Relaxed crystal structures

Bi2O2Te (I4/mmm), relaxed in HSE06:
{"group": "I4/mmm", "cell": {"a": 3.97, "c": 12.729}, "sites": [["Bi", "4e", 0, 0, 0.3459], ["O", "4d", 0, 0.5, 0.25], ["Te", "2a", 0, 0, 0]]}
